Relaxed structures: R-3m Pt3Te4(0001) on Fm-3m KH(110)

10 cells of Pt3Te4(0001) on 6 of KH(110), with [10-10] along [1-1-2]; the film is strained by −0.5% and −2.5% in the plane and +2.6% along its normal. The learned potential PET-MAD placed the film on the substrate, for up to three pairs of terminations. DFT then relaxed up to 6 Å on each side of the interface, with the rest of the substrate held and the rest of the film rigid, and the same atoms of each slab alone.

The interface (60 H, 60 K, 30 Pt and 40 Te atoms), relaxed in r2SCAN+rVV10:
190
Lattice="3.9764 5.6235 0 -15.9056 11.247 0 0 0 44.8" pbc="T T F"
K -1.987 2.812 7.168
K 1.989 2.812 7.168
K -9.94 8.435 7.168
K -5.963 8.435 7.168
K -1.987 8.435 7.168
K -9.94 14.059 7.168
H -5.96 5.625 7.301
H -1.984 5.625 7.301
H 1.992 5.625 7.301
H -13.913 11.248 7.301
H -9.937 11.248 7.301
H -5.96 11.248 7.301
H -0.006 2.812 9.041
H -7.959 8.435 9.041
H -3.983 8.435 9.041
H -0.006 8.435 9.041
H -11.935 14.059 9.041
H -7.959 14.059 9.041
K -7.943 5.63 9.13
K -3.966 5.63 9.13
K 0.01 5.63 9.13
K -15.895 11.253 9.13
K -11.919 11.253 9.13
K -7.943 11.253 9.13
K -2.002 2.811 11.104
K 1.974 2.811 11.104
K -9.955 8.435 11.104
K -5.979 8.435 11.104
K -2.002 8.435 11.104
K -9.955 14.058 11.104
H -5.964 5.623 11.162
H -1.988 5.623 11.162
H 1.988 5.623 11.162
H -13.917 11.247 11.162
H -9.941 11.247 11.162
H -5.964 11.247 11.162
K 0 0 13.094
H -3.976 2.812 13.094
H 0 2.812 13.094
K -7.953 5.624 13.094
K -3.976 5.623 13.094
K 0 5.623 13.094
H -11.929 8.435 13.094
H -7.953 8.435 13.094
H -3.976 8.435 13.094
K -11.929 11.247 13.094
K -7.953 11.247 13.094
H -11.929 14.059 13.094
K -1.988 2.812 15.083
K 1.988 2.812 15.083
H -5.965 5.623 15.083
H -1.988 5.623 15.083
H 1.988 5.623 15.083
K -9.941 8.435 15.083
K -5.965 8.435 15.083
K -1.988 8.435 15.083
H -13.917 11.247 15.083
H -9.941 11.247 15.083
H -5.965 11.247 15.083
K -9.941 14.059 15.083
K 0 0 17.071
H -3.976 2.812 17.071
H 0 2.812 17.071
K -7.953 5.623 17.071
K -3.976 5.623 17.071
K 0 5.623 17.071
H -11.929 8.435 17.071
H -7.953 8.435 17.071
H -3.976 8.435 17.071
K -11.929 11.247 17.071
K -7.953 11.247 17.071
H -11.929 14.059 17.071
K -1.988 2.812 19.059
K 1.988 2.812 19.059
H -5.965 5.623 19.059
H -1.988 5.623 19.059
H 1.988 5.623 19.059
K -9.941 8.435 19.059
K -5.965 8.435 19.059
K -1.988 8.435 19.059
H -13.917 11.247 19.059
H -9.941 11.247 19.059
H -5.965 11.247 19.059
K -9.941 14.059 19.059
H -3.956 2.815 21.03
H -0.01 2.809 21.031
K -7.94 5.619 21.027
K -3.953 5.636 21.048
K 0.007 5.618 21.027
K 3.958 5.624 21.019
H -7.948 8.436 21.022
H -3.956 8.443 21.026
K -7.958 11.252 21.02
H -7.964 14.05 21.023
H -11.957 14.054 21.012
K -11.951 11.234 21.05
K 1.96 2.779 23.046
H 1.978 5.621 23.009
K -5.965 8.429 23.039
K -1.898 8.431 23.049
K -9.926 8.455 23.044
H -13.981 11.237 23.048
H -9.999 11.25 23.042
H -5.958 11.255 23.024
K -10.025 14.059 23.018
K -1.99 2.829 23.067
H -5.89 5.619 23.056
H -1.932 5.621 23.068
H -3.911 8.436 24.762
K -3.923 11.127 24.845
K -8 11.391 24.825
H -8.017 14.081 24.761
H -0.021 2.812 24.899
K 0.113 5.571 24.945
K 3.873 5.627 24.902
H -7.931 8.44 24.894
H -11.996 14.028 24.884
H -3.928 2.783 24.994
K -3.858 5.73 24.991
K -12.043 11.169 24.994
Te -1.795 2.068 27.856
Te 1.809 3.749 27.875
Te -5.041 4.301 27.978
Te -1.458 6.011 27.963
Te -4.628 8.232 27.987
Te -11.301 8.79 27.985
Te -14.483 11.06 27.962
Te -10.891 12.756 27.951
Te -8.202 6.556 28.071
Te -7.773 10.461 28.079
Pt 0.469 1.919 29.15
Pt 0.863 5.839 29.134
Pt -2.737 4.114 29.177
Pt -2.352 8.076 29.243
Pt -12.222 10.902 29.215
Pt -11.848 14.827 29.186
Pt -5.912 6.384 29.285
Pt -9.083 8.628 29.335
Pt -5.504 10.297 29.317
Pt -8.66 12.595 29.272
Pt 3.101 5.642 30.641
Pt -0.475 3.947 30.659
Pt -3.65 6.155 30.724
Pt -0.076 7.855 30.697
Pt -13.199 12.954 30.688
Pt -9.619 14.659 30.732
Pt -6.834 8.421 30.826
Pt -3.256 10.105 30.78
Pt -10.019 10.711 30.76
Pt -6.441 12.36 30.801
Te -1.773 2.09 31.92
Te 1.792 3.797 31.918
Te -4.947 4.301 31.997
Te -1.373 6.004 31.976
Te -4.546 8.227 32.018
Te -11.338 8.847 32.002
Te -14.533 11.121 31.958
Te -10.945 12.807 31.978
Te -8.148 6.554 32.062
Te -7.767 10.513 32.057
Te 0.517 1.96 34.681
Te -2.665 4.209 34.681
Te 0.914 5.896 34.681
Te -5.846 6.458 34.681
Te -2.267 8.146 34.681
Te -9.027 8.708 34.681
Te -5.448 10.395 34.681
Te -12.208 10.957 34.681
Te -8.629 12.644 34.681
Te -11.81 14.894 34.681
Pt -0.402 4.034 36.102
Pt 3.176 5.721 36.102
Pt -3.583 6.283 36.102
Pt -0.005 7.97 36.102
Pt -6.765 8.533 36.102
Pt -3.186 10.219 36.102
Pt -9.946 10.782 36.102
Pt -6.367 12.469 36.102
Pt -13.127 13.031 36.102
Pt -9.548 14.718 36.102
Te -1.716 2.174 37.542
Te 1.863 3.861 37.542
Te -4.897 4.424 37.542
Te -1.318 6.111 37.542
Te -8.078 6.673 37.542
Te -4.499 8.36 37.542
Te -11.259 8.923 37.542
Te -7.68 10.61 37.542
Te -14.44 11.172 37.542
Te -10.861 12.859 37.542

The strained slab of R-3m Pt3Te4(0001) alone (30 Pt and 40 Te atoms), relaxed in r2SCAN+rVV10:
70
Lattice="3.9764 5.6235 0 -15.9056 11.247 0 0 0 23.04" pbc="T T F"
Te -1.809 2.05 6.734
Te 1.77 3.737 6.734
Te -4.99 4.3 6.735
Te -1.411 5.987 6.735
Te -8.171 6.549 6.735
Te -4.592 8.236 6.735
Te -11.352 8.798 6.734
Te -7.773 10.486 6.735
Te -14.533 11.048 6.735
Te -10.954 12.735 6.734
Pt 0.46 1.885 7.993
Pt -2.721 4.134 7.993
Pt 0.858 5.821 7.993
Pt -5.902 6.384 7.994
Pt -2.323 8.071 7.994
Pt -9.083 8.633 7.993
Pt -5.504 10.32 7.994
Pt -12.264 10.883 7.993
Pt -8.686 12.57 7.993
Pt -11.867 14.819 7.993
Pt -0.481 3.928 9.494
Pt 3.097 5.615 9.494
Pt -3.662 6.177 9.494
Pt -0.084 7.864 9.494
Pt -6.844 8.426 9.494
Pt -3.265 10.113 9.494
Pt -10.025 10.676 9.494
Pt -6.446 12.363 9.494
Pt -13.206 12.925 9.494
Pt -9.627 14.612 9.494
Te -1.793 2.073 10.756
Te 1.786 3.76 10.756
Te -4.974 4.322 10.756
Te -1.395 6.009 10.756
Te -8.155 6.572 10.756
Te -4.577 8.259 10.756
Te -11.336 8.821 10.756
Te -7.758 10.508 10.756
Te -14.518 11.071 10.756
Te -10.939 12.758 10.756
Te 0.487 1.93 13.474
Te -2.694 4.18 13.474
Te 0.884 5.867 13.474
Te -5.875 6.429 13.474
Te -2.297 8.116 13.474
Te -9.057 8.679 13.474
Te -5.478 10.366 13.474
Te -12.238 10.928 13.474
Te -8.659 12.615 13.474
Te -11.84 14.864 13.474
Pt -0.432 4.004 14.895
Pt 3.147 5.691 14.895
Pt -3.613 6.254 14.895
Pt -0.034 7.941 14.895
Pt -6.794 8.503 14.895
Pt -3.216 10.19 14.895
Pt -9.976 10.753 14.895
Pt -6.397 12.44 14.895
Pt -13.157 13.002 14.895
Pt -9.578 14.689 14.895
Te -1.746 2.145 16.335
Te 1.833 3.832 16.335
Te -4.927 4.394 16.335
Te -1.348 6.082 16.335
Te -8.108 6.644 16.335
Te -4.529 8.331 16.335
Te -11.289 8.893 16.335
Te -7.71 10.58 16.335
Te -14.47 11.143 16.335
Te -10.891 12.83 16.335

The interface (60 H, 60 K, 30 Pt and 40 Te atoms), relaxed in r2SCAN+rVV10:
190
Lattice="3.9764 5.6235 0 -15.9056 11.247 0 0 0 44.8" pbc="T T F"
K -1.987 2.812 7.213
K 1.989 2.812 7.213
K -9.94 8.435 7.213
K -5.963 8.435 7.213
K -1.987 8.435 7.213
K -9.94 14.059 7.213
H -5.96 5.625 7.346
H -1.984 5.625 7.346
H 1.992 5.625 7.346
H -13.913 11.248 7.346
H -9.937 11.248 7.346
H -5.96 11.248 7.346
H -0.006 2.812 9.086
H -7.959 8.435 9.086
H -3.983 8.435 9.086
H -0.006 8.435 9.086
H -11.935 14.059 9.086
H -7.959 14.059 9.086
K -7.943 5.63 9.175
K -3.966 5.63 9.175
K 0.01 5.63 9.175
K -15.895 11.253 9.175
K -11.919 11.253 9.175
K -7.943 11.253 9.175
K -2.002 2.811 11.149
K 1.974 2.811 11.149
K -9.955 8.435 11.149
K -5.979 8.435 11.149
K -2.002 8.435 11.149
K -9.955 14.058 11.149
H -5.964 5.623 11.207
H -1.988 5.623 11.207
H 1.988 5.623 11.207
H -13.917 11.247 11.207
H -9.941 11.247 11.207
H -5.964 11.247 11.207
K 0 0 13.139
H -3.976 2.812 13.139
H 0 2.812 13.139
K -7.953 5.624 13.139
K -3.976 5.623 13.139
K 0 5.623 13.139
H -11.929 8.435 13.139
H -7.953 8.435 13.139
H -3.976 8.435 13.139
K -11.929 11.247 13.139
K -7.953 11.247 13.139
H -11.929 14.059 13.139
K -1.988 2.812 15.127
K 1.988 2.812 15.127
H -5.965 5.623 15.127
H -1.988 5.623 15.127
H 1.988 5.623 15.127
K -9.941 8.435 15.127
K -5.965 8.435 15.127
K -1.988 8.435 15.127
H -13.917 11.247 15.127
H -9.941 11.247 15.127
H -5.965 11.247 15.127
K -9.941 14.059 15.127
K 0 0 17.116
H -3.976 2.812 17.116
H 0 2.812 17.116
K -7.953 5.623 17.116
K -3.976 5.623 17.116
K 0 5.623 17.116
H -11.929 8.435 17.116
H -7.953 8.435 17.116
H -3.976 8.435 17.116
K -11.929 11.247 17.116
K -7.953 11.247 17.116
H -11.929 14.059 17.116
K -1.988 2.812 19.104
K 1.988 2.812 19.104
H -5.965 5.623 19.104
H -1.988 5.623 19.104
H 1.988 5.623 19.104
K -9.941 8.435 19.104
K -5.965 8.435 19.104
K -1.988 8.435 19.104
H -13.917 11.247 19.104
H -9.941 11.247 19.104
H -5.965 11.247 19.104
K -9.941 14.059 19.104
H -7.963 8.433 21.043
H -3.962 8.441 21.044
K -7.967 11.248 21.047
H -11.944 14.058 21.044
H -7.972 14.051 21.047
K 0 0.005 21.052
H -3.946 2.82 21.053
H 0.01 2.815 21.058
K -3.955 5.641 21.073
K 0.02 5.624 21.051
K -11.946 11.237 21.072
K -3.974 11.24 21.059
H 2.028 5.623 23.036
H -5.995 11.254 23.041
K -1.953 2.833 23.083
H -5.919 5.624 23.079
H -1.915 5.631 23.076
K -9.961 8.443 23.062
K -5.994 8.428 23.055
K -1.9 8.448 23.064
H -13.942 11.243 23.083
H -10.01 11.251 23.055
K -13.904 14.032 23.075
K -10.006 14.066 23.051
H -3.936 8.447 24.731
K -3.992 11.149 24.848
K -8.036 11.343 24.833
H -8.031 14.066 24.815
H -3.892 2.807 24.945
H 0.036 2.815 24.91
K 0.136 5.593 24.896
K 3.943 5.63 24.932
K -3.875 5.736 24.938
H -7.984 8.441 24.875
H -11.96 14.048 24.936
K -11.979 11.185 24.996
Te 2.09 3.812 27.931
Te -1.509 2.105 27.955
Te -1.146 6.057 28.049
Te -10.977 8.843 28.014
Te -14.189 11.109 27.979
Te -10.584 12.789 27.976
Te -4.721 4.366 28.078
Te -7.841 6.61 28.132
Te -4.293 8.288 28.09
Te -7.421 10.528 28.108
Pt 0.774 1.944 29.372
Pt -2.417 4.173 29.445
Pt 1.171 5.868 29.413
Pt -11.925 10.945 29.416
Pt -11.546 14.879 29.375
Pt -2.023 8.117 29.502
Pt -8.759 8.696 29.518
Pt -5.177 10.375 29.546
Pt -8.353 12.633 29.464
Pt -5.583 6.431 29.55
Te -0.137 3.986 30.816
Te 3.436 5.699 30.781
Te -12.867 13.029 30.796
Te -9.295 14.717 30.829
Te -3.313 6.233 30.908
Te 0.27 7.924 30.867
Te -2.924 10.175 30.941
Te -9.701 10.785 30.865
Te -6.116 12.467 30.919
Te -6.5 8.51 30.958
Te -1.427 2.191 33.541
Te 2.151 3.878 33.541
Te -4.608 4.44 33.541
Te -1.03 6.128 33.541
Te -7.789 6.69 33.541
Te -4.211 8.377 33.541
Te -10.971 8.939 33.541
Te -7.392 10.626 33.541
Te -14.152 11.189 33.541
Te -10.573 12.876 33.541
Pt 0.841 2.022 34.811
Pt -2.34 4.271 34.811
Pt 1.239 5.958 34.811
Pt -5.521 6.521 34.811
Pt -1.942 8.208 34.811
Pt -8.702 8.77 34.811
Pt -5.123 10.457 34.811
Pt -11.883 11.02 34.811
Pt -8.304 12.707 34.811
Pt -11.486 14.956 34.811
Pt -0.078 4.097 36.305
Pt 3.501 5.784 36.305
Pt -3.259 6.347 36.305
Pt 0.32 8.034 36.305
Pt -6.44 8.596 36.305
Pt -2.862 10.283 36.305
Pt -9.621 10.845 36.305
Pt -6.043 12.533 36.305
Pt -12.803 13.095 36.305
Pt -9.224 14.782 36.305
Te -1.39 2.241 37.558
Te 2.188 3.928 37.558
Te -4.571 4.491 37.558
Te -0.993 6.178 37.558
Te -7.753 6.74 37.558
Te -4.174 8.427 37.558
Te -10.934 8.989 37.558
Te -7.355 10.677 37.558
Te -14.115 11.239 37.558
Te -10.536 12.926 37.558

The strained slab of R-3m Pt3Te4(0001) alone (30 Pt and 40 Te atoms), relaxed in r2SCAN+rVV10:
70
Lattice="3.9764 5.6235 0 -15.9056 11.247 0 0 0 23.04" pbc="T T F"
Te -1.488 2.102 6.774
Te 2.091 3.789 6.774
Te -4.669 4.351 6.774
Te -1.09 6.038 6.774
Te -7.85 6.6 6.774
Te -4.272 8.288 6.774
Te -11.032 8.85 6.774
Te -7.453 10.537 6.774
Te -14.213 11.099 6.774
Te -10.634 12.786 6.774
Pt 0.777 1.931 8.202
Pt -2.404 4.18 8.202
Pt 1.175 5.867 8.202
Pt -5.585 6.43 8.202
Pt -2.007 8.116 8.202
Pt -8.767 8.679 8.202
Pt -5.188 10.366 8.202
Pt -11.948 10.928 8.202
Pt -8.369 12.615 8.202
Pt -11.55 14.865 8.202
Te -0.144 4.002 9.605
Te 3.434 5.689 9.605
Te -3.325 6.251 9.605
Te 0.253 7.938 9.605
Te -6.507 8.501 9.605
Te -2.928 10.188 9.605
Te -9.688 10.75 9.605
Te -6.109 12.437 9.605
Te -12.869 12.999 9.605
Te -9.29 14.687 9.605
Te -1.445 2.166 12.315
Te 2.134 3.853 12.315
Te -4.626 4.416 12.315
Te -1.047 6.103 12.315
Te -7.807 6.665 12.315
Te -4.229 8.352 12.315
Te -10.988 8.914 12.315
Te -7.41 10.601 12.315
Te -14.169 11.164 12.315
Te -10.591 12.851 12.315
Pt 0.824 1.997 13.585
Pt -2.357 4.247 13.585
Pt 1.221 5.934 13.585
Pt -5.539 6.496 13.585
Pt -1.96 8.183 13.585
Pt -8.72 8.745 13.585
Pt -5.141 10.432 13.585
Pt -11.901 10.995 13.585
Pt -8.322 12.682 13.585
Pt -11.503 14.931 13.585
Pt -0.096 4.072 15.079
Pt 3.483 5.76 15.079
Pt -3.277 6.322 15.079
Pt 0.302 8.009 15.079
Pt -6.458 8.571 15.079
Pt -2.879 10.258 15.079
Pt -9.639 10.821 15.079
Pt -6.06 12.508 15.079
Pt -12.82 13.07 15.079
Pt -9.242 14.757 15.079
Te -1.408 2.216 16.332
Te 2.171 3.904 16.332
Te -4.589 4.466 16.332
Te -1.01 6.153 16.332
Te -7.77 6.715 16.332
Te -4.192 8.402 16.332
Te -10.951 8.965 16.332
Te -7.373 10.652 16.332
Te -14.133 11.214 16.332
Te -10.554 12.901 16.332
